Relaxed surfaces of PdPb15S32 (I4)

Miller indices refer to the conventional cell with roughly a = 12.2 Å, c = 15.1 Å. A slab's termination, or an adsorbate's site, needn't be the most stable one. Unless it was free, the lattice is the bulk crystal's, which may come from another functional.

A (112) slab (30 Pb, 2 Pd and 64 S atoms), relaxed in r2SCAN with the first 47 atoms held:
96
Lattice="11.5869 0 0 0 17.3158 0 0 0 24.5056" pbc="T T F"
S 7.408 6.544 9.986
S 1.596 6.498 10.115
S 1.642 15.176 10.107
S 7.391 15.142 10.177
S 2.34 1.113 10.727
Pb 11 8.623 10.733
S 8.209 9.699 10.699
S 8.185 11.768 10.743
S 2.423 3.186 10.803
Pb 11.051 4.329 10.836
S 2.264 9.802 10.798
S 2.385 11.873 10.816
Pb 5.242 13.029 10.818
Pb 11.051 12.987 10.836
Pb 11.16 0.035 10.875
S 8.152 1.155 10.854
S 8.212 3.235 10.872
Pb 5.278 4.286 10.85
Pb 5.022 0 11.102
Pb 4.877 8.658 11.264
S 8.921 6.533 11.397
S 3.1 6.396 11.542
S 3.192 15.063 11.485
S 8.962 15.085 11.539
S 10.743 2.125 13.017
S 4.854 2.253 12.964
S 10.597 10.889 12.993
S 4.809 10.92 13.062
S 5.622 14.129 13.647
S 11.519 16.274 13.643
Pb 2.754 4.222 13.704
S 5.613 5.443 13.688
S 11.347 5.423 13.66
S 11.372 7.503 13.718
Pb 8.526 8.682 13.739
Pb 2.702 13.094 13.658
S 11.479 14.206 13.672
S 5.706 16.203 13.722
Pb 8.463 17.292 13.683
Pb 8.456 4.329 13.754
S 5.645 7.514 13.805
Pb 8.456 12.987 13.754
Pb 2.48 8.658 13.959
S 6.404 2.14 14.343
S 0.733 2.114 14.356
S 0.547 10.832 14.395
S 6.401 10.818 14.389
S 9.841 10.718 7.428
S 4.02 2.226 7.532
S 4.025 10.763 7.496
S 9.744 2.129 7.566
Pb 8.154 4.364 8.037
S 4.867 7.612 8.04
Pb 8.168 12.721 7.995
Pb 2.283 0.096 8.062
Pb 2.272 4.357 8.14
S 4.87 5.549 8.108
Pb 2.021 8.76 8.148
Pb 2.19 12.937 8.137
S 4.712 14.108 8.146
S 10.673 5.443 8.195
S 10.598 7.507 8.167
S 10.59 14.099 8.183
S 10.517 16.167 8.195
Pb 7.944 17.304 8.245
S 4.768 16.175 8.278
S 11.386 2.177 8.832
S 5.669 10.762 8.752
S 11.398 10.8 8.786
S 5.579 2.138 8.898
Pd 6.667 8.654 9.209
Pd 1.551 0.006 14.992
S 2.32 15.214 15.687
S 2.378 6.463 15.809
S 8.17 6.518 15.798
S 8.246 15.234 15.807
Pb 11.573 4.401 16.345
Pb 0.033 13.045 16.346
Pb 5.742 13.038 16.326
Pb 5.737 17.242 16.292
S 3.13 1.031 16.437
S 8.982 1.182 16.382
S 3.15 3.094 16.446
Pb 5.747 4.341 16.352
Pb 5.758 8.607 16.445
S 8.98 9.836 16.44
S 9.028 3.248 16.489
Pb 11.452 8.629 16.471
S 3.216 9.82 16.494
S 3.239 11.893 16.493
S 9.044 11.908 16.46
S 3.906 15.202 17.013
S 4.024 6.45 17.079
S 9.802 6.476 17.087
S 9.876 15.18 17.094
Pb 11.301 0.157 17.153

A (100) slab (30 Pb, 2 Pd and 64 S atoms), relaxed in r2SCAN with the first 40 atoms held:
96
Lattice="12.2441 0 0 0 15.4009 0 0 0 28.2723" pbc="T T F"
S 2.231 1.793 11.834
S 8.542 1.842 11.772
S 3.801 5.751 11.821
S 2.354 9.647 11.796
S 8.379 9.621 11.785
S 3.766 13.416 11.815
S 9.836 5.818 11.866
S 9.864 13.415 11.881
S 11.486 1.793 13.307
S 5.412 1.92 13.332
S 6.862 5.716 13.431
S 11.524 9.647 13.429
S 6.868 13.452 13.396
S 0.791 5.818 13.483
S 5.426 9.542 13.495
S 0.806 13.415 13.455
Pb 9.234 15.365 14.036
Pb 3.108 3.854 14.149
Pb 3.014 11.555 14.123
Pb 9.196 11.555 14.089
Pb 2.96 15.365 14.085
Pb 9.17 3.854 14.183
Pb 3.162 7.664 14.187
Pb 9.132 7.664 14.237
S 0.696 1.842 14.777
S 6.843 1.947 14.843
S 5.316 5.715 14.817
S 11.504 13.416 14.842
S 5.331 13.519 14.789
S 11.498 5.751 14.876
S 0.71 9.621 14.94
S 6.88 9.494 14.966
S 8.502 5.715 16.391
S 3.891 9.494 16.439
S 8.53 13.519 16.406
S 3.768 1.947 16.477
S 9.987 1.92 16.487
S 2.356 5.716 16.457
S 9.824 9.542 16.501
S 2.321 13.452 16.451
S 11.628 9.712 7.258
S 0.787 13.226 7.447
S 11.443 1.754 7.487
Pb 9.576 11.177 8.089
Pb 9.38 0.011 8.239
Pb 2.77 11.335 8.2
S 6.546 0.997 8.342
S 5.758 14.449 8.266
Pb 2.812 15.35 8.265
S 11.385 13.205 8.694
S 0.713 9.733 8.827
S 0.686 1.76 8.874
S 2.465 13.33 10.19
S 3.667 1.77 10.334
S 9.986 1.841 10.283
S 2.403 5.972 10.302
S 8.452 13.382 10.342
S 8.337 5.713 10.416
S 3.87 9.726 10.377
S 9.919 9.672 10.395
Pb 6.083 15.368 10.873
Pb 0.082 4.468 10.998
Pd 12.231 1.663 11.093
Pb 0.262 7.985 11.064
Pb 12.139 11.819 11.122
Pb 6.307 3.737 11.205
Pb 6.222 7.544 11.286
Pb 6.131 11.62 11.327
Pb 12.235 3.92 16.946
Pb 12.144 15.245 16.986
Pb 6.228 4.118 17.15
Pb 12.059 11.437 17.067
Pb 5.86 0.284 17.208
Pd 6.135 9.363 17.179
Pb 6.04 12.169 17.274
Pb 0.039 7.668 17.399
S 2.253 2.025 17.895
S 8.447 1.972 17.877
S 9.914 5.681 17.931
S 2.456 9.47 17.938
S 10.029 13.413 17.856
S 8.381 9.542 17.989
S 3.719 13.672 17.97
S 3.657 5.63 18.083
S 5.409 2.032 19.445
S 5.436 9.461 19.399
S 6.981 5.505 19.578
S 11.821 8.698 19.93
S 0.364 6.749 20.006
Pb 3.31 7.649 20.007
Pb 8.987 7.711 20.033
Pb 3.352 3.635 20.073
Pb 8.791 3.477 20.183
S 5.335 5.526 20.825
S 6.924 9.454 20.785
S 6.738 2.011 21.014

A (112) slab (30 Pb, 2 Pd and 64 S atoms), relaxed in r2SCAN with the first 31 atoms held:
96
Lattice="11.5869 0 0 0 17.3158 0 0 0 26.7691" pbc="T T F"
Pb 5.022 0 11.102
Pb 4.877 8.658 11.264
S 8.921 6.533 11.397
S 3.1 6.396 11.542
S 3.192 15.063 11.485
S 8.962 15.085 11.539
S 10.743 2.125 13.017
S 4.854 2.253 12.964
S 10.597 10.889 12.993
S 4.809 10.92 13.062
S 5.622 14.129 13.647
S 11.519 16.274 13.643
Pb 2.754 4.222 13.704
S 5.613 5.443 13.688
S 11.347 5.423 13.66
S 11.372 7.503 13.718
Pb 8.526 8.682 13.739
Pb 2.702 13.094 13.658
S 11.479 14.206 13.672
S 5.706 16.203 13.722
Pb 8.463 17.292 13.683
Pb 8.456 4.329 13.754
S 5.645 7.514 13.805
Pb 8.456 12.987 13.754
Pb 2.48 8.658 13.959
S 6.404 2.14 14.343
S 0.733 2.114 14.356
S 0.547 10.832 14.395
S 6.401 10.818 14.389
Pd 1.634 0 14.91
S 2.29 15.202 15.74
S 4.014 2.106 7.277
S 9.763 2.141 7.283
S 4.129 10.681 7.257
Pb 8.24 4.439 7.814
S 4.976 7.521 7.821
S 10.48 7.624 7.945
Pb 2.356 17.282 7.944
Pb 2.212 4.245 7.996
S 4.913 5.461 7.987
S 10.733 5.564 8.002
Pb 2.358 8.602 7.951
Pb 2.206 12.82 7.969
S 10.697 13.535 8.013
S 4.891 14.095 8.03
Pb 7.637 0.299 8.109
Pb 7.98 12.981 8.15
S 11.216 11.496 8.225
S 4.847 16.161 8.183
S 11.372 2.177 8.6
S 5.696 10.706 8.608
S 5.571 2.138 8.65
Pd 6.637 8.599 9.125
S 7.43 6.496 9.939
S 1.694 6.472 10.011
S 1.673 15.088 10.049
S 7.545 15.113 10.014
S 2.384 1.067 10.527
S 8.232 3.296 10.519
Pb 10.865 8.487 10.506
S 8.185 9.68 10.544
S 2.289 9.757 10.472
S 8.222 1.218 10.596
S 2.442 3.141 10.558
Pb 11.038 4.288 10.626
S 8.161 11.745 10.623
S 2.501 11.814 10.552
Pb 5.305 4.389 10.699
Pb 5.232 13.065 10.723
Pb 11.119 12.986 10.849
Pb 11.2 0.023 10.981
S 8.194 6.479 15.703
S 8.212 15.216 15.658
S 2.377 6.442 15.76
S 8.945 1.134 16.296
S 8.961 3.203 16.332
Pb 5.797 17.254 16.316
S 3.171 1.032 16.362
S 3.159 3.102 16.368
Pb 5.732 4.33 16.369
Pb 11.493 4.33 16.357
Pb 5.739 8.634 16.449
Pb 11.421 8.718 16.439
S 3.226 9.84 16.447
S 8.909 9.79 16.39
S 3.247 11.912 16.404
S 8.933 11.861 16.408
Pb 5.753 13.085 16.371
S 4.017 6.456 17.035
S 9.807 6.477 17.01
S 3.924 15.223 17.008
Pb 11.537 13.051 17.349
S 9.51 15.039 17.26
Pb 11.465 16.89 17.396
S 0.798 15.056 19.219
S 10.969 13.649 19.833

A (001) slab (30 Pb, 2 Pd and 64 S atoms), relaxed in r2SCAN with the first 41 atoms held:
96
Lattice="12.2441 0 0 0 12.2441 0 0 0 29.8209" pbc="T T F"
Pb 0 0 11.676
S 8.443 0.746 12.998
S 5.382 2.356 12.962
S 6.928 3.742 12.961
S 0.746 3.801 12.998
S 3.742 5.316 12.961
S 9.888 5.382 12.962
S 2.356 6.862 12.962
S 8.502 6.928 12.961
S 11.498 8.443 12.998
S 5.316 8.502 12.961
S 6.862 9.888 12.962
S 3.801 11.498 12.998
S 2.408 0.791 13.065
S 11.453 2.408 13.065
S 0.791 9.836 13.065
S 9.836 11.453 13.065
Pb 9.082 3.112 14.91
Pb 3.112 3.162 14.91
Pb 3.162 9.132 14.91
Pb 9.132 9.082 14.91
Pb 6.122 0 14.954
Pb 0 6.122 14.954
Pb 0 0 15.283
Pd 6.122 6.122 16.555
S 5.364 3.891 16.74
S 8.353 5.364 16.74
S 3.891 6.88 16.74
S 6.88 8.353 16.74
S 6.819 2.42 16.788
S 2.42 5.426 16.788
S 9.824 6.819 16.788
S 5.426 9.824 16.788
S 3.865 0.71 16.867
S 9.89 0.721 16.894
S 0.721 2.354 16.894
S 11.534 3.865 16.867
S 0.71 8.379 16.867
S 11.524 9.89 16.894
S 2.354 11.524 16.894
S 8.379 11.534 16.867
Pb 9.361 3.032 7.572
Pb 0.135 6.385 7.608
Pb 5.948 12.175 7.642
Pb 5.958 6.179 7.746
S 0.833 2.186 8.722
S 11.394 10.004 8.938
Pd 0.005 12.224 8.851
S 11.63 3.654 9.001
S 8.546 5.323 9.04
S 2.233 11.395 8.965
S 9.998 0.772 9.111
S 6.844 2.292 9.053
S 10.074 6.733 9.133
S 8.47 11.607 9.074
S 3.714 0.6 9.162
S 5.453 3.838 9.178
S 2.212 5.433 9.17
S 6.858 8.386 9.214
S 0.605 8.551 9.214
S 5.476 9.934 9.24
S 3.745 6.825 9.256
Pb 3.033 3.038 11.004
Pb 9.24 9.209 10.974
Pb 3.047 9.263 11.016
Pb 9.161 3.07 11.277
Pb 0.018 6.175 11.296
Pb 6.136 12.173 11.29
Pb 6.084 6.151 11.551
Pb 3.083 3.052 18.624
Pb 9.211 9.187 18.626
Pb 3.02 9.203 18.666
Pb 6.277 0.024 19.142
Pb 12.171 0.172 19.144
Pb 12.127 6.041 19.149
Pb 9.167 3.088 19.172
Pb 6.153 6.031 19.542
S 2.444 0.785 20.618
S 5.28 2.472 20.637
S 0.836 3.63 20.582
S 8.661 6.977 20.643
S 11.455 8.586 20.64
S 9.756 11.427 20.566
S 3.618 5.342 20.729
S 2.323 6.96 20.746
S 6.91 9.822 20.696
S 0.809 9.906 20.657
S 3.747 11.419 20.681
S 8.435 0.774 20.778
S 11.47 2.331 20.783
S 9.963 5.368 20.827
S 5.29 8.534 20.786
S 6.9 3.739 20.947
Pb 3.04 3.005 22.235
Pb 9.219 9.245 22.232
Pb 2.99 9.232 22.291

A (103) slab (45 Pb, 3 Pd and 96 S atoms), relaxed in r2SCAN with the first 67 atoms held:
144
Lattice="12.2441 0 0 6.1221 19.9152 0 0 0 29.5356" pbc="T T F"
Pb 12.244 0.312 11.674
Pb 9.136 10.28 11.667
Pb 15.318 10.312 11.653
S 11.486 4.59 11.817
S 5.412 4.616 11.944
S 14.6 14.493 11.919
S 8.502 14.554 11.892
Pb 6.122 0.439 11.978
S 12.941 3.253 12.43
S 9.888 13.129 12.491
S 15.986 13.067 12.516
S 6.843 3.233 12.553
Pb 15.406 17.34 12.838
Pb 6.122 7.467 12.908
Pb 9.132 17.294 12.857
S 6.928 11.616 13.124
S 12.99 11.684 13.135
S 3.768 1.726 13.185
S 9.987 1.706 13.164
Pb 12.244 7.668 13.386
S 2.257 0.397 13.713
S 8.476 0.397 13.742
S 5.382 10.337 13.661
S 11.453 10.426 13.735
Pb 3.108 4.61 14.044
Pb 12.244 14.581 14.042
Pb 9.17 4.579 14.057
S 8.443 8.867 14.316
S 17.67 18.704 14.302
S 14.653 8.934 14.361
S 11.524 18.806 14.374
S 6.88 17.33 14.826
S 3.801 7.491 14.893
S 12.954 17.402 14.933
S 9.836 7.475 14.972
Pb 15.356 11.834 15.146
Pb 9.082 11.789 15.165
Pb 12.244 1.821 15.275
S 16.135 15.971 15.396
S 6.862 5.993 15.483
Pd 6.122 15.2 15.519
S 9.824 15.933 15.464
Pb 6.122 1.938 15.553
S 13.035 5.984 15.598
S 5.316 4.713 16.018
S 8.353 14.572 15.982
S 14.664 14.648 16.003
S 11.498 4.673 16.075
Pb 6.122 8.935 16.409
Pb 9.196 18.935 16.388
Pb 15.258 18.904 16.401
S 8.502 3.262 16.627
S 5.364 13.214 16.552
S 2.356 3.201 16.653
Pb 12.244 9.062 16.712
S 11.534 13.239 16.679
S 9.888 1.837 17.225
S 6.819 11.876 17.165
S 3.742 1.775 17.25
S 12.965 11.856 17.287
Pb 3.162 6.048 17.572
Pb 9.132 6.003 17.591
Pb 12.244 16.091 17.642
S 6.928 0.324 17.858
S 0.746 0.392 17.869
S 3.865 10.33 17.899
S 9.89 10.35 17.919
Pb 6.184 11.785 7.523
S 5.43 15.979 7.482
S 6.806 14.539 8.044
Pb 6.061 18.816 8.386
S 12.742 3.264 8.528
S 6.894 3.201 8.56
S 9.951 13.043 8.554
Pb 12.126 19.116 8.594
S 16.107 12.984 8.689
S 11.522 1.697 9.106
S 14.612 11.614 9.095
S 8.419 11.79 9.163
S 5.529 1.81 9.277
Pb 15.553 15.702 9.252
Pb 9.168 15.528 9.373
Pb 6.251 5.869 9.616
S 2.224 0.242 9.669
S 8.4 0.207 9.757
S 11.522 10.073 9.752
S 5.497 10.273 9.815
Pb 2.579 3.099 10.206
S 13.036 8.753 10.232
S 16.052 18.795 10.174
Pb 9.183 2.915 10.332
S 9.914 18.967 10.312
S 6.881 8.838 10.375
Pb 12.296 12.655 10.365
S 10.014 7.372 10.673
S 6.774 17.3 10.712
S 3.788 7.266 10.831
Pb 6.098 13.138 10.822
Pd 12.262 6.617 10.885
S 12.867 17.472 10.914
S 5.24 16.02 11.283
S 2.273 5.966 11.379
S 8.584 6.025 11.357
S 11.473 16.052 11.513
Pb 6.179 16.47 18.219
S 11.515 18.99 18.485
S 17.546 19.08 18.466
S 8.452 8.997 18.582
S 14.659 8.993 18.556
Pb 9.136 13.253 18.577
Pb 15.324 13.307 18.558
Pb 12.31 3.544 18.689
S 5.402 7.485 19.203
S 11.517 7.538 19.158
S 8.591 17.549 19.152
S 14.499 17.48 19.223
S 12.966 6.168 19.727
S 9.881 16.016 19.719
Pb 3.163 0.898 19.83
Pb 8.919 0.885 19.816
S 6.875 6.141 19.774
S 15.837 16.025 19.875
Pb 5.933 10.63 19.985
S 3.911 4.716 20.114
Pb 12.064 10.65 20.064
S 9.811 4.667 20.199
S 13.065 14.512 20.343
Pd 6.121 4.024 20.441
S 6.955 14.564 20.395
S 2.401 3.409 20.664
S 11.443 13.291 20.735
S 5.337 13.324 20.751
S 8.323 3.4 20.883
Pb 3.142 7.603 20.902
Pb 9.29 7.597 20.903
Pb 12.293 17.894 20.878
S 5.336 2.003 21.311
S 8.577 11.744 21.323
S 14.737 11.679 21.284
S 6.789 0.58 21.729
S 3.887 10.279 21.923
S 9.957 10.318 21.936
Pb 15.235 14.236 22.094
Pb 9.153 14.314 22.065
